Relaxed structures from a DFT study of these cases:
- a 2-atom Mo cluster on α-cristobalite SiO2(101) with 2.4 OSiMe3 and 2.4 OH per nm²
- a single Mo adatom on α-cristobalite SiO2(101) with 2.4 OSiMe3 and 2.4 OH per nm²
- a 3-atom Mo cluster on α-cristobalite SiO2(101) with 2.4 OSiMe3 and 2.4 OH per nm²
- a 4-atom Mo cluster on α-cristobalite SiO2(101) with 2.4 OSiMe3 and 2.4 OH per nm²
- a 5-atom Mo cluster on α-cristobalite SiO2(101) with 2.4 OSiMe3 and 2.4 OH per nm²
- a 6-atom Mo cluster on α-cristobalite SiO2(101) with 2.4 OSiMe3 and 2.4 OH per nm²

They can include metastable forms and reference structures, such as a clean host or a free molecule. Learned potentials proposed many of the starting structures, and made any amorphous part.

A slab (C12H48Mo2O64Si36), relaxed in rev-vdW-DF2 with the first 40 atoms held:
162
Lattice="12.8567 0 0 -2.0524 12.6918 0 0 0 30.6" pbc="T T F"
H 7.08 2.814 2
H 3.353 5.987 2
H -0.375 9.16 2
H 8.755 12.333 2
H 1.73 0.184 2.474
H 10.859 3.357 2.474
H 7.132 6.53 2.474
H 3.405 9.703 2.474
O 5.86 1.102 3.332
O 2.133 4.275 3.332
O 11.262 7.448 3.332
O 7.535 10.621 3.332
Si 6.589 2.542 3.355
Si 2.862 5.715 3.355
Si -0.866 8.888 3.355
Si 8.264 12.061 3.355
Si 2.254 0.294 3.843
O 9.266 0.518 3.774
Si 11.383 3.467 3.843
O 5.539 3.691 3.774
Si 7.656 6.64 3.843
O 1.812 6.864 3.774
Si 3.929 9.813 3.843
O 10.942 10.037 3.774
O 0 2.816 3.898
O 9.129 5.989 3.898
O 5.402 9.162 3.898
O 1.675 12.335 3.898
Si 5.232 0.017 4.345
O 2.383 1.84 4.29
Si 1.505 3.19 4.345
O 11.512 5.013 4.29
Si 10.634 6.363 4.345
O 7.785 8.186 4.29
Si 6.907 9.536 4.345
O 4.058 11.358 4.29
O 7.806 2.577 4.414
O 4.078 5.75 4.414
O 0.351 8.923 4.414
O 9.48 12.096 4.414
Si 9.105 1.719 4.852
O 10.419 2.671 4.894
Si 5.379 4.888 4.865
O 6.689 5.847 4.892
Si 1.649 8.064 4.857
O 2.964 9.017 4.892
Si 10.78 11.229 4.872
O -0.77 12.195 4.894
O 10.673 7.016 5.837
O 5.251 0.633 5.853
O 1.531 3.822 5.855
O 6.942 10.163 5.856
O 8.874 1.105 6.333
O 1.41 7.457 6.34
O 5.185 4.278 6.357
O 10.592 10.605 6.363
O 9.589 5.087 7.235
O 0.474 1.924 7.321
Si 10.222 6.585 7.336
O 5.813 8.26 7.263
O 2.074 11.445 7.329
Si 4.799 0.232 7.364
Si 1.115 3.423 7.375
Si 6.471 9.744 7.356
O 11.099 0.536 7.69
O 3.621 6.854 7.686
Si 9.601 1.159 7.78
O 7.385 3.729 7.785
Si 5.878 4.334 7.83
Si 2.14 7.513 7.79
O 3.7 1.295 7.91
O 9.087 7.599 7.903
O -0.113 10.028 7.874
Si -1.619 10.634 7.861
O 5.357 10.784 7.928
O -0.018 4.428 7.974
O 6.092 0.315 8.347
Si 12.574 0.864 8.281
O 9.747 2.68 8.342
Si 8.894 4.066 8.297
O 11.495 6.653 8.34
Si 5.087 7.223 8.289
O 2.289 9.034 8.348
O 2.384 3.503 8.381
O 5.976 5.865 8.388
O 7.712 9.786 8.402
Si 1.394 10.401 8.387
O -1.504 12.177 8.393
O 8.72 0.274 8.804
O 4.99 3.447 8.85
O 1.254 6.639 8.823
Si 3.617 2.573 8.915
Si -0.117 5.769 8.901
Si 8.949 8.866 8.927
O 10.304 9.769 8.864
Si 5.283 12.106 8.879
O 12.484 1.444 9.837
O 8.962 4.651 9.817
O 5.004 7.818 9.809
H 4.529 8.658 9.937
O 1.464 10.961 9.911
H 12.136 2.35 9.952
H 8.472 5.465 10.019
H 0.731 11.482 10.307
O 3.375 2.093 10.435
O 8.684 8.323 10.42
O 5.088 11.71 10.435
O -0.336 5.38 10.457
H -0.143 8.511 10.58
H 7.624 2.163 10.702
H 11.009 8.134 10.935
H 5.912 1.794 11.007
H 3.857 5.115 11.176
H 6.747 6.007 11.24
C -0.828 8.088 11.332
H 6.31 9.85 11.318
H 9.746 0.466 11.357
C 6.923 1.723 11.428
H 0.888 3.662 11.466
H 2.153 6.898 11.618
H 5.261 4.158 11.699
Si -0.265 6.378 11.821
Si 5.343 12.646 11.812
Mo 10.336 12.648 11.822
Si 3.204 2.815 11.944
C 4.211 4.393 11.928
Si 7.972 8.073 11.918
C 7.443 6.284 12.047
H 8.272 5.564 12.083
H 5.56 8.538 12.244
H -0.775 8.75 12.217
C 6.466 9.154 12.151
C 7.187 12.669 12.209
H 0.916 2.074 12.312
H 6.966 2.346 12.336
C 1.384 3.076 12.251
C 1.487 6.59 12.439
H 7.615 11.667 12.357
Mo -1.193 11.469 12.573
H 10.469 5.449 12.721
H 3.271 11.78 12.84
H 4.184 4.894 12.909
H 1.911 5.696 12.91
H 6.881 6.17 12.989
H 3.378 0.644 13.115
H 9.429 0.577 13.114
C 11.503 5.531 13.084
H 6.574 9.74 13.074
H 1.215 3.566 13.222
H 1.492 7.402 13.185
H 9.553 9.518 13.176
C 4.319 11.868 13.162
C 3.81 1.648 13.266
H 4.902 1.557 13.305
H 11.871 4.512 13.275
H 10.059 7.813 13.294
C 9.19 8.479 13.271
H 4.683 10.86 13.401
H 11.492 6.072 14.042
H 4.344 12.468 14.084
H 3.463 2.007 14.249
H 8.673 8.396 14.242

A slab (C12H48Mo2O64Si36), relaxed in PBEsol with the first 40 atoms held:
162
Lattice="12.8567 0 0 -2.0524 12.6918 0 0 0 30.6" pbc="T T F"
H 7.08 2.814 2
H 3.353 5.987 2
H -0.375 9.16 2
H 8.755 12.333 2
H 1.73 0.184 2.474
H 10.859 3.357 2.474
H 7.132 6.53 2.474
H 3.405 9.703 2.474
O 5.86 1.102 3.332
O 2.133 4.275 3.332
O 11.262 7.448 3.332
O 7.535 10.621 3.332
Si 6.589 2.542 3.355
Si 2.862 5.715 3.355
Si -0.866 8.888 3.355
Si 8.264 12.061 3.355
Si 2.254 0.294 3.843
O 9.266 0.518 3.774
Si 11.383 3.467 3.843
O 5.539 3.691 3.774
Si 7.656 6.64 3.843
O 1.812 6.864 3.774
Si 3.929 9.813 3.843
O 10.942 10.037 3.774
O 0 2.816 3.898
O 9.129 5.989 3.898
O 5.402 9.162 3.898
O 1.675 12.335 3.898
Si 5.232 0.017 4.345
O 2.383 1.84 4.29
Si 1.505 3.19 4.345
O 11.512 5.013 4.29
Si 10.634 6.363 4.345
O 7.785 8.186 4.29
Si 6.907 9.536 4.345
O 4.058 11.358 4.29
O 7.806 2.577 4.414
O 4.078 5.75 4.414
O 0.351 8.923 4.414
O 9.48 12.096 4.414
Si 1.65 8.068 4.847
Si 9.11 1.722 4.854
O 10.419 2.674 4.881
Si 5.377 4.891 4.859
O 6.688 5.843 4.882
O 2.963 9.015 4.882
Si 10.782 11.232 4.863
O -0.77 12.194 4.883
O 10.679 6.984 5.847
O 5.257 0.62 5.857
O 1.53 3.814 5.856
O 6.94 10.153 5.853
O 1.395 7.484 6.332
O 8.926 1.135 6.351
O 5.156 4.296 6.35
O 10.595 10.626 6.359
O 5.901 8.191 7.248
O 0.507 1.869 7.262
O 9.639 5.033 7.257
Si 10.274 6.524 7.349
O 2.121 11.37 7.251
Si 4.837 0.156 7.359
Si 1.144 3.363 7.366
Si 6.517 9.688 7.351
O 3.636 6.91 7.595
O 7.367 3.782 7.715
O 11.106 0.631 7.817
Si 9.58 1.18 7.833
Si 5.849 4.325 7.818
Si 2.14 7.498 7.768
O -0.101 10.034 7.838
Si -1.609 10.622 7.849
O 3.729 1.178 7.967
O 0.022 4.326 8.038
O 9.154 7.528 7.952
O 5.39 10.679 7.966
O 6.125 0.206 8.336
Si 12.616 0.886 8.306
O 2.43 3.407 8.348
Si 8.842 4.09 8.319
O 11.567 6.57 8.321
Si 5.08 7.224 8.266
O 7.786 9.741 8.349
Si 1.405 10.394 8.34
O 5.884 5.827 8.438
O 2.229 8.992 8.406
O -1.51 12.159 8.404
O 9.623 2.675 8.458
O 8.731 0.197 8.781
O 5.022 3.353 8.814
O 1.32 6.54 8.77
O 10.345 9.732 8.845
Si 3.652 2.495 8.91
Si -0.058 5.698 8.917
Si 8.997 8.828 8.923
Si 5.315 12.015 8.897
O 8.82 4.738 9.808
O 4.943 7.861 9.755
H 4.605 8.771 9.83
O 1.474 11.196 9.757
O -0.066 1.421 9.857
H 8.482 5.644 9.909
H -0.338 2.318 10.124
H -0.238 8.41 10.251
O 8.691 8.314 10.411
O 5.135 11.61 10.444
O 3.379 2.059 10.459
O -0.245 5.372 10.489
H 1.068 10.878 10.647
H 7.904 1.983 10.725
Mo 1.749 0.001 10.771
H 3.996 5.148 10.923
H 6.148 1.776 10.954
H 11.044 8.073 10.989
C -0.732 8.097 11.186
H 2.338 7.007 11.285
C 7.132 1.619 11.422
H 5.429 4.203 11.406
H 7.861 12.575 11.548
H 1.08 3.82 11.599
H 6.298 9.789 11.638
C 4.399 4.47 11.69
Si -0.047 6.475 11.767
Si 5.392 12.519 11.845
Si 3.393 2.923 11.943
H 5.741 8.125 11.921
H -0.537 8.903 11.92
H 7.302 5.901 12.02
Si 8.205 8.217 12.013
H 9.079 5.862 12.147
C 1.752 6.738 12.177
C 6.48 8.878 12.227
H 7.191 2.253 12.322
C 1.608 3.228 12.362
Mo -0.583 11.738 12.421
C 7.173 12.377 12.386
H 1.106 2.247 12.479
C 8.176 6.407 12.463
H 4.447 5.031 12.637
H 2.223 5.865 12.649
H 9.667 10.145 12.623
H 7.424 11.393 12.808
H 3.178 11.851 12.758
H 1.817 7.584 12.882
H 10.833 5.696 13.083
C 9.41 9.166 13.071
C 4.225 11.805 13.102
H 9.43 0.442 13.162
H 5.216 1.721 13.17
C 11.919 5.766 13.239
H 10.354 8.621 13.225
C 4.142 1.903 13.297
H 1.528 3.754 13.327
H 6.314 9.118 13.291
H 4.476 10.747 13.28
H 3.621 0.931 13.37
H -0.563 4.759 13.477
H 8.091 6.303 13.558
H -0.765 6.407 14.12
H 8.967 9.358 14.063
H 4.29 12.334 14.066
H 3.994 2.444 14.248

A slab (C12H48Mo2O64Si36), relaxed in rev-vdW-DF2 with the first 40 atoms held:
162
Lattice="12.8567 0 0 -2.0524 12.6918 0 0 0 30.6" pbc="T T F"
H 7.08 2.814 2
H 3.353 5.987 2
H -0.375 9.16 2
H 8.755 12.333 2
H 1.73 0.184 2.474
H 10.859 3.357 2.474
H 7.132 6.53 2.474
H 3.405 9.703 2.474
O 5.86 1.102 3.332
O 2.133 4.275 3.332
O 11.262 7.448 3.332
O 7.535 10.621 3.332
Si 6.589 2.542 3.355
Si 2.862 5.715 3.355
Si -0.866 8.888 3.355
Si 8.264 12.061 3.355
Si 2.254 0.294 3.843
O 9.266 0.518 3.774
Si 11.383 3.467 3.843
O 5.539 3.691 3.774
Si 7.656 6.64 3.843
O 1.812 6.864 3.774
Si 3.929 9.813 3.843
O 10.942 10.037 3.774
O 0 2.816 3.898
O 9.129 5.989 3.898
O 5.402 9.162 3.898
O 1.675 12.335 3.898
Si 5.232 0.017 4.345
O 2.383 1.84 4.29
Si 1.505 3.19 4.345
O 11.512 5.013 4.29
Si 10.634 6.363 4.345
O 7.785 8.186 4.29
Si 6.907 9.536 4.345
O 4.058 11.358 4.29
O 7.806 2.577 4.414
O 4.078 5.75 4.414
O 0.351 8.923 4.414
O 9.48 12.096 4.414
Si 9.108 1.719 4.857
O 10.42 2.674 4.892
Si 5.377 4.888 4.863
O 6.689 5.845 4.892
Si 1.649 8.065 4.854
O 2.964 9.016 4.893
Si 10.78 11.229 4.871
O -0.768 12.193 4.893
O 10.677 7.004 5.842
O 5.243 0.636 5.856
O 1.529 3.82 5.859
O 6.932 10.168 5.851
O 8.914 1.109 6.346
O 5.161 4.274 6.349
O 1.4 7.46 6.335
O 10.591 10.604 6.363
O 9.626 5.047 7.239
O 5.88 8.202 7.24
O 0.5 1.871 7.274
Si 10.254 6.546 7.343
Si 6.49 9.706 7.348
O 2.1 11.381 7.253
Si 4.811 0.178 7.358
Si 1.128 3.373 7.371
O 3.645 6.86 7.618
O 7.387 3.728 7.717
O 11.114 0.565 7.785
Si 9.597 1.15 7.818
Si 5.873 4.3 7.812
Si 2.151 7.471 7.773
O -0.102 9.992 7.849
O 9.124 7.553 7.933
Si -1.608 10.605 7.855
O 3.693 1.192 7.968
O -0.008 4.34 8.023
O 5.351 10.698 7.954
O 6.103 0.24 8.336
Si 12.615 0.86 8.303
Si 8.87 4.064 8.299
O 11.544 6.596 8.325
Si 5.101 7.201 8.263
Si 1.412 10.371 8.33
O 9.688 2.662 8.413
O 2.411 3.435 8.365
O 5.942 5.817 8.409
O 2.261 8.98 8.389
O 7.753 9.771 8.36
O -1.476 12.149 8.393
O 8.723 0.201 8.782
O 5.023 3.353 8.812
O 1.307 6.539 8.786
Si 3.637 2.513 8.917
Si -0.085 5.707 8.916
Si 8.963 8.843 8.925
O 10.323 9.741 8.861
Si 5.29 12.036 8.891
O 8.864 4.699 9.8
O 4.982 7.823 9.765
O 1.479 11.164 9.762
O -0.117 1.398 9.86
H 8.451 5.57 9.93
H 4.596 8.71 9.865
H 12.36 2.251 10.139
H -0.277 8.437 10.239
O 8.638 8.314 10.407
O 5.102 11.652 10.447
O 3.387 2.095 10.477
O -0.283 5.386 10.491
H 7.931 2.053 10.645
H 1.184 10.775 10.638
H 3.877 5.223 10.796
H 6.179 1.855 10.898
H 10.978 8.064 10.893
Mo -0.311 12.656 10.916
C -0.814 8.115 11.145
H 5.357 4.366 11.297
H 2.272 7.039 11.337
C 7.167 1.702 11.356
H 7.878 12.575 11.395
H 6.231 9.786 11.53
H 1.033 3.811 11.562
C 4.322 4.602 11.588
H 7.106 5.912 11.813
Si -0.129 6.503 11.766
Si 5.425 12.602 11.814
Si 3.379 3.021 11.922
H -0.678 8.921 11.889
Si 8.1 8.184 11.995
H 5.624 8.207 12.069
H 7.241 2.352 12.243
H 8.846 5.776 12.182
C 1.659 6.818 12.223
C 6.414 8.955 12.223
C 1.582 3.272 12.346
C 7.234 12.447 12.279
C 7.938 6.36 12.381
H 1.108 2.286 12.504
H 4.362 5.214 12.503
Mo -0.557 11.73 12.595
H 9.635 10.007 12.73
H 7.486 11.486 12.746
H 2.129 5.994 12.772
H 3.23 11.992 12.802
H 1.682 7.711 12.871
H 9.553 0.549 12.994
H 10.729 5.651 12.991
C 9.337 9.019 13.12
C 4.279 11.949 13.133
H 5.271 1.998 13.217
C 11.794 5.795 13.219
C 4.185 2.098 13.324
H 1.486 3.833 13.289
H 10.253 8.429 13.255
H 6.327 9.341 13.25
H 3.742 1.097 13.439
H 7.695 6.242 13.45
H 4.517 10.899 13.357
H -0.65 4.822 13.521
H -0.99 6.475 14.082
H 8.889 9.174 14.114
H 4.364 12.524 14.068
H 3.985 2.663 14.25

A slab (C12H48Mo3O64Si36, net moment 2 μB), relaxed in r2SCAN+rVV10 with the first 40 atoms held:
163
Lattice="12.8567 0 0 -2.0524 12.6918 0 0 0 30.6" pbc="T T F"
H 7.08 2.814 2
H 3.353 5.987 2
H -0.375 9.16 2
H 8.755 12.333 2
H 1.73 0.184 2.474
H 10.859 3.357 2.474
H 7.132 6.53 2.474
H 3.405 9.703 2.474
O 5.86 1.102 3.332
O 2.133 4.275 3.332
O 11.262 7.448 3.332
O 7.535 10.621 3.332
Si 6.589 2.542 3.355
Si 2.862 5.715 3.355
Si -0.866 8.888 3.355
Si 8.264 12.061 3.355
Si 2.254 0.294 3.843
O 9.266 0.518 3.774
Si 11.383 3.467 3.843
O 5.539 3.691 3.774
Si 7.656 6.64 3.843
O 1.812 6.864 3.774
Si 3.929 9.813 3.843
O 10.942 10.037 3.774
O 0 2.816 3.898
O 9.129 5.989 3.898
O 5.402 9.162 3.898
O 1.675 12.335 3.898
Si 5.232 0.017 4.345
O 2.383 1.84 4.29
Si 1.505 3.19 4.345
O 11.512 5.013 4.29
Si 10.634 6.363 4.345
O 7.785 8.186 4.29
Si 6.907 9.536 4.345
O 4.058 11.358 4.29
O 7.806 2.577 4.414
O 4.078 5.75 4.414
O 0.351 8.923 4.414
O 9.48 12.096 4.414
Si 9.104 1.723 4.834
Si 5.376 4.892 4.847
Si 1.648 8.069 4.841
O 10.411 2.672 4.867
O 6.681 5.845 4.867
O 2.957 9.016 4.865
Si 10.778 11.235 4.856
O -0.774 12.19 4.865
O 5.273 0.628 5.84
O 1.531 3.801 5.85
O 10.662 7.012 5.822
O 6.944 10.143 5.848
O 8.883 1.125 6.31
O 5.175 4.295 6.333
O 1.431 7.487 6.326
O 10.588 10.647 6.349
O 9.566 5.093 7.208
Si 4.821 0.196 7.328
O 0.478 1.89 7.29
Si 10.218 6.57 7.308
O 5.839 8.246 7.272
Si 6.493 9.722 7.341
O 2.102 11.416 7.257
Si 1.11 3.375 7.352
O 11.087 0.582 7.673
O 7.357 3.755 7.744
O 3.615 6.927 7.702
Si 9.596 1.183 7.753
Si 5.852 4.332 7.8
Si 2.12 7.524 7.783
O -0.124 10.101 7.817
Si -1.632 10.678 7.839
O 3.721 1.24 7.881
O 9.115 7.594 7.887
O 5.39 10.764 7.9
O -0.004 4.385 7.951
O 6.09 0.252 8.325
Si 12.547 0.895 8.298
O 9.688 2.697 8.316
O 2.384 3.435 8.345
Si 8.856 4.081 8.256
O 11.505 6.61 8.273
Si 5.09 7.231 8.288
Si 1.38 10.424 8.322
O 5.917 5.846 8.374
O 2.199 9.029 8.38
O 7.74 9.768 8.361
O -1.558 12.192 8.414
O 8.707 0.283 8.744
O 4.974 3.411 8.788
Si -0.121 5.734 8.842
O 1.247 6.593 8.759
O 10.318 9.769 8.816
Si 5.31 12.085 8.828
Si 3.622 2.526 8.856
Si 8.978 8.867 8.884
O 12.463 1.513 9.796
O 8.9 4.683 9.76
O 5.048 7.812 9.801
O 1.437 11.057 9.815
H 12.105 2.399 9.905
H 8.452 5.516 9.935
H 4.601 8.647 9.971
H 1.01 11.905 9.97
O 3.399 2.01 10.362
O -0.368 5.379 10.39
O 8.716 8.337 10.37
H -0.011 8.463 10.37
O 5.157 11.685 10.38
H 7.698 2.148 10.699
H 11.17 8.225 10.873
H 6.002 1.735 10.963
H 4.084 4.895 11.215
C -0.65 8.129 11.193
H 2.273 6.083 11.327
H 9.904 0.294 11.382
C 7.002 1.672 11.396
H 0.991 3.692 11.388
H 6.389 9.849 11.374
H 6.914 6.036 11.472
Si -0.178 6.407 11.7
Si 5.455 12.608 11.731
Si 3.196 2.659 11.885
H 5.335 3.883 11.919
Si 8.121 8.141 11.908
C 4.285 4.169 12.007
H -0.474 8.816 12.028
H 0.824 2.08 12.082
C 1.394 3.01 12.138
H 8.54 5.653 12.081
C 1.646 6.461 12.136
C 7.702 6.345 12.166
H 1.947 7.528 12.243
H 5.686 8.452 12.187
C 6.553 9.114 12.162
C 7.251 12.588 12.205
H 7.018 2.264 12.315
H 7.633 11.599 12.454
H 3.336 11.82 12.53
H 10.6 5.694 12.831
H 3.271 0.409 12.928
H 9.717 9.756 12.893
H 4.156 4.682 12.964
H 1.888 5.875 13.032
C 4.334 11.801 12.999
H 9.465 0.547 13.069
C 3.719 1.386 13.136
H 1.228 3.449 13.125
C 11.664 5.683 13.072
H 10.295 8.112 13.148
C 9.402 8.734 13.122
H 6.597 9.637 13.12
H 4.668 10.761 13.138
H 4.801 1.272 13.171
H 11.954 4.644 13.248
H 7.287 6.234 13.173
H 11.819 6.24 14
Mo 2.53 10.145 13.998
H 4.3 12.322 13.96
H 3.385 1.689 14.132
H 8.969 8.738 14.127
Mo 2.267 7.946 14.383
Mo 0.652 9.052 15.134

A slab (C12H48Mo3O64Si36, net moment 2 μB), relaxed in r2SCAN+rVV10 with the first 40 atoms held:
163
Lattice="12.8567 0 0 -2.0524 12.6918 0 0 0 30.6" pbc="T T F"
H 7.08 2.814 2
H 3.353 5.987 2
H -0.375 9.16 2
H 8.755 12.333 2
H 1.73 0.184 2.474
H 10.859 3.357 2.474
H 7.132 6.53 2.474
H 3.405 9.703 2.474
O 5.86 1.102 3.332
O 2.133 4.275 3.332
O 11.262 7.448 3.332
O 7.535 10.621 3.332
Si 6.589 2.542 3.355
Si 2.862 5.715 3.355
Si -0.866 8.888 3.355
Si 8.264 12.061 3.355
Si 2.254 0.294 3.843
O 9.266 0.518 3.774
Si 11.383 3.467 3.843
O 5.539 3.691 3.774
Si 7.656 6.64 3.843
O 1.812 6.864 3.774
Si 3.929 9.813 3.843
O 10.942 10.037 3.774
O 0 2.816 3.898
O 9.129 5.989 3.898
O 5.402 9.162 3.898
O 1.675 12.335 3.898
Si 5.232 0.017 4.345
O 2.383 1.84 4.29
Si 1.505 3.19 4.345
O 11.512 5.013 4.29
Si 10.634 6.363 4.345
O 7.785 8.186 4.29
Si 6.907 9.536 4.345
O 4.058 11.358 4.29
O 7.806 2.577 4.414
O 4.078 5.75 4.414
O 0.351 8.923 4.414
O 9.48 12.096 4.414
Si 9.104 1.722 4.837
Si 5.376 4.891 4.848
Si 1.649 8.07 4.837
O 10.411 2.671 4.867
O 6.682 5.844 4.867
O 2.958 9.016 4.867
Si 10.778 11.235 4.855
O -0.774 12.19 4.866
O 5.276 0.631 5.84
O 10.671 7.007 5.823
O 6.952 10.143 5.848
O 1.516 3.799 5.854
O 8.887 1.123 6.315
O 5.175 4.292 6.332
O 1.425 7.488 6.321
O 10.586 10.644 6.347
O 9.582 5.081 7.213
O 2.104 11.414 7.242
Si 4.824 0.193 7.326
O 0.473 1.889 7.303
Si 10.224 6.563 7.306
O 5.854 8.236 7.261
Si 6.503 9.714 7.34
Si 1.11 3.373 7.362
O 11.086 0.579 7.688
O 7.363 3.761 7.735
O 3.622 6.929 7.673
Si 9.591 1.174 7.764
Si 5.855 4.329 7.799
Si 2.129 7.527 7.769
O -0.119 10.095 7.802
Si -1.627 10.672 7.834
O 3.722 1.231 7.887
O 9.116 7.587 7.872
O 5.394 10.749 7.899
O -0.001 4.378 7.984
O 6.091 0.236 8.327
Si 12.548 0.887 8.311
O 9.68 2.688 8.332
O 2.395 3.434 8.339
Si 8.859 4.078 8.263
O 11.509 6.609 8.277
Si 5.092 7.23 8.276
Si 1.383 10.425 8.309
O 5.913 5.843 8.374
O 2.204 9.031 8.371
O 7.747 9.757 8.367
O -1.554 12.185 8.41
O 1.257 6.594 8.744
O 8.704 0.267 8.751
O 4.986 3.399 8.785
Si -0.113 5.743 8.849
O 10.329 9.756 8.809
Si 5.307 12.065 8.835
Si 3.629 2.522 8.859
Si 8.989 8.853 8.88
O 12.474 1.492 9.814
O 8.896 4.686 9.764
O 5.031 7.819 9.784
O 1.436 11.06 9.802
H 12.099 2.37 9.938
H 8.495 5.543 9.934
H 4.638 8.682 9.942
H 1.056 11.934 9.942
H 0.039 8.565 10.304
O 3.404 2.012 10.365
O -0.344 5.447 10.417
O 8.748 8.298 10.359
O 5.142 11.641 10.379
H 7.683 2.079 10.747
H 11.253 8.292 10.888
H 5.983 1.673 10.992
H 2.361 6.162 11.077
H 4.163 4.889 11.207
C -0.551 8.225 11.159
H 9.886 0.167 11.385
C 6.978 1.603 11.434
H 1.055 3.751 11.393
H 6.428 9.81 11.401
H 7.118 5.956 11.675
Si -0.027 6.516 11.662
Si 5.429 12.534 11.754
Si 3.241 2.675 11.89
H 5.403 3.862 11.906
C 1.83 6.571 11.938
Si 8.207 8.158 11.926
C 4.358 4.163 12
H 2.207 7.619 11.999
H -0.363 8.934 11.973
H 0.852 2.168 12.141
H 5.75 8.334 12.091
C 6.585 9.033 12.15
C 1.451 3.081 12.157
H 8.81 5.717 12.156
C 7.226 12.514 12.226
C 7.934 6.353 12.289
H 6.987 2.187 12.358
H 7.59 11.535 12.532
H 9.752 9.913 12.748
H 3.325 11.662 12.652
H 2.199 5.987 12.803
H 3.24 0.427 12.93
H 4.24 4.682 12.955
H 10.861 5.888 13.023
C 4.348 11.707 13.045
H 9.446 0.516 13.056
H 4.811 1.215 13.145
C 3.735 1.381 13.131
H 1.32 3.556 13.133
H 10.391 8.317 13.133
C 9.476 8.903 13.066
H 6.554 9.491 13.142
C -0.914 5.888 13.167
H 4.753 10.685 13.191
H 7.609 6.256 13.33
H -0.606 4.868 13.402
H -0.7 6.51 14.045
H 4.37 12.253 13.996
H 3.436 1.699 14.133
H 9.055 8.977 14.073
Mo 2.054 7.809 14.19
Mo 3.141 9.962 14.573
Mo 3.875 8.026 15.286

A slab (C12H48Mo3O64Si36), relaxed in r2SCAN+rVV10 with the first 40 atoms held:
163
Lattice="12.8567 0 0 -2.0524 12.6918 0 0 0 30.6" pbc="T T F"
H 7.08 2.814 2
H 3.353 5.987 2
H -0.375 9.16 2
H 8.755 12.333 2
H 1.73 0.184 2.474
H 10.859 3.357 2.474
H 7.132 6.53 2.474
H 3.405 9.703 2.474
O 5.86 1.102 3.332
O 2.133 4.275 3.332
O 11.262 7.448 3.332
O 7.535 10.621 3.332
Si 6.589 2.542 3.355
Si 2.862 5.715 3.355
Si -0.866 8.888 3.355
Si 8.264 12.061 3.355
Si 2.254 0.294 3.843
O 9.266 0.518 3.774
Si 11.383 3.467 3.843
O 5.539 3.691 3.774
Si 7.656 6.64 3.843
O 1.812 6.864 3.774
Si 3.929 9.813 3.843
O 10.942 10.037 3.774
O 0 2.816 3.898
O 9.129 5.989 3.898
O 5.402 9.162 3.898
O 1.675 12.335 3.898
Si 5.232 0.017 4.345
O 2.383 1.84 4.29
Si 1.505 3.19 4.345
O 11.512 5.013 4.29
Si 10.634 6.363 4.345
O 7.785 8.186 4.29
Si 6.907 9.536 4.345
O 4.058 11.358 4.29
O 7.806 2.577 4.414
O 4.078 5.75 4.414
O 0.351 8.923 4.414
O 9.48 12.096 4.414
Si 9.106 1.726 4.834
Si 5.376 4.893 4.842
Si 1.651 8.062 4.844
O 10.413 2.673 4.867
O 6.683 5.842 4.865
O 2.951 9.023 4.867
Si 10.776 11.237 4.851
O -0.772 12.186 4.868
O 5.274 0.643 5.838
O 1.548 3.795 5.846
O 10.674 6.994 5.83
O 6.901 10.153 5.855
O 8.895 1.137 6.313
O 5.162 4.282 6.316
O 1.474 7.429 6.316
O 10.553 10.658 6.343
O 1.93 11.486 7.149
O 9.508 5.109 7.217
O 5.761 8.254 7.213
Si 4.723 0.231 7.295
O 0.373 1.938 7.268
Si 1.063 3.403 7.335
Si 10.179 6.581 7.31
Si 6.426 9.719 7.346
O 11.022 0.579 7.797
Si 9.538 1.204 7.787
O 3.656 1.31 7.829
O 7.32 3.729 7.76
Si 5.827 4.349 7.786
O -0.031 4.473 7.849
Si 2.111 7.53 7.8
O 9.083 7.643 7.827
Si -1.71 10.71 7.845
O 3.595 6.919 7.874
O -0.216 10.087 7.854
O 5.332 10.757 7.96
O 2.185 9.093 8.226
Si 1.309 10.431 8.199
Si 12.514 0.934 8.323
Si 8.807 4.103 8.278
O 5.95 5.869 8.31
O 11.426 6.619 8.33
Si 5.114 7.26 8.329
O 5.928 0.173 8.367
O 9.643 2.718 8.352
O 2.296 3.45 8.378
O 7.665 9.754 8.38
O -1.579 12.23 8.391
O 8.564 0.322 8.715
O 4.91 3.465 8.769
Si -0.16 5.755 8.829
O 1.163 6.685 8.786
O 10.229 9.83 8.828
Si 3.57 2.567 8.851
Si 8.924 8.87 8.876
Si 5.203 12.09 8.856
O 1.461 11.086 9.715
O 12.532 1.559 9.815
O 8.837 4.737 9.771
O 5.298 7.904 9.784
H 8.376 5.569 9.926
H 12.23 2.463 9.954
H 0.859 11.777 10.022
H 7.414 2.285 10.141
O -0.365 5.252 10.344
O 8.737 8.277 10.349
H 4.59 8.378 10.312
O 3.392 2.029 10.354
O 5.042 11.842 10.481
H -0.116 8.275 10.561
H 7.986 12.204 10.768
H 3.57 5.074 10.921
H 11.01 8.04 10.86
H 9.989 1.259 10.958
H 5.964 1.849 11.037
C 7.05 1.93 11.105
H 6.52 6.369 11.25
H 6.318 9.826 11.18
Mo 3.092 10.627 11.188
C -0.854 7.916 11.287
C 9.661 0.316 11.402
H 5.079 4.324 11.434
H 0.86 3.427 11.543
Si 7.8 0.297 11.584
C 4.026 4.452 11.696
Si -0.435 6.168 11.743
H 1.96 6.503 11.672
H 7.29 2.698 11.846
Si 3.231 2.771 11.847
Si 8.06 8.208 11.872
H 7.949 5.724 12.1
C 7.234 6.55 12.055
C 6.901 9.631 12.078
H 1.015 1.782 12.163
C 1.415 2.796 12.238
H -0.762 8.569 12.158
Mo 2.922 8.615 12.292
H 7.47 10.525 12.337
H 10.143 0.226 12.378
H 10.238 5.235 12.419
C 1.266 6.278 12.499
H 3.987 5.006 12.637
C 11.242 5.253 12.848
H 4.072 0.696 12.893
H 11.58 4.218 12.943
H 6.185 9.437 12.881
H 1.636 5.389 13.005
H 6.669 6.535 12.992
C 4.111 1.766 13.137
H 9.925 9.332 13.059
H 5.158 2.05 13.248
H 1.259 7.104 13.232
H 10.073 7.582 13.236
C 9.364 8.404 13.185
H 1.232 3.154 13.253
Mo 2.381 10.383 13.311
C 5.33 12.588 13.344
H 4.262 12.643 13.553
H 5.687 11.606 13.651
H 11.187 5.679 13.851
H 7.893 0.65 13.955
H 3.625 1.895 14.108
H 8.85 8.46 14.15
